Crystal record: Hf2Co6C (Fm-3m)

This crystal was derived from Hf2Rh6C (Fm-3m; itself a constructed crystal) by replacing Rh by Co.

The geometry is from PBEsol (VASP, 520 eV cutoff) under symmetry constraints. Single-point runs followed with the hybrid HSE06 (VASP). Values from the machine-learned potential PET-OMat-S follow a separate relaxation.

Computing times, on virtual CPUs of a shared Intel Xeon server
Method | k-points | One run
PBEsol (VASP) | 7×7×7 | not given
r2SCAN (VASP) | 7×7×7 | not given
HSE06 (VASP) | 6×6×6 | not given
PET-OMat-S | n/a | under 1 s on 1 CPU
PBEsol+DMFT (w2dynamics) | 12×12×12 | 6.9 min on 8 CPUs
One run is the wall time to compute the 9-atom cell from scratch, at fixed geometry with those k-points, plus any analysis of its bands, orbitals and charges, which differs between methods. HSE06 (VASP) takes its exact exchange from every second k-point along each axis. DMFT's k-points and times are for primitive cells, which can have fewer atoms, and one run covers its bands and all the iterations of its loop.

The formation energy's elemental references include diamond-cubic C. HSE06 tends to make a metal's bands too wide and its moments too large, so a GGA is often nearer to measurement. Bulk Hf2Co6C was computed with parallel spins. At its relaxed geometry under PBEsol, the lower of two antiparallel starts ends within 15 meV per magnetic atom, so the true order is left open. A review of the runs doubts the spin moment per atom from WC (FLEUR), as the run may have ended in a false, metastable or unconverged electronic or spin state.

The crystal is cubic (Fm-3m). Its primitive cell in extended XYZ format, in Å:
9
Lattice="0 3.6984 3.6984 3.6984 0 3.6984 3.6984 3.6984 0" pbc="T T T"
C 0 0 0
Co 1.886 3.698 3.698
Co 5.51 3.698 3.698
Co 3.698 1.886 3.698
Co 3.698 5.51 3.698
Co 3.698 3.698 1.886
Co 3.698 3.698 5.51
Hf 1.849 1.849 1.849
Hf 5.548 5.548 5.548

Method | Formation energy (eV/atom) | Spin moment per atom (μB) | Volume per atom (Å³) | Bulk modulus (GPa)
PBEsol | −0.437 | 0.20 | 11.24 | 237
HSE06 | n/a | 0.24 | n/a | n/a
PET-OMat-S | −0.383 | n/a | 11.62 | 207

It has no band gap in PBEsol, and the states at the Fermi level are mainly Co d. It has none in HSE06 either. All-electron WC in the program FLEUR disagrees on the spin moment per atom, giving 0.00 μB. Dynamical mean-field theory (PBEsol+DMFT in w2dynamics; U = 7.3 eV and J = 0.88 eV on Co d) describes the paramagnet at 600 K. Such results depend on U and J. The paramagnet is a Fermi liquid. It has a mass enhancement of 1.5 and no large unscreened d moment.

At 0 K, PBEsol finds no imaginary vibration at the zone centre.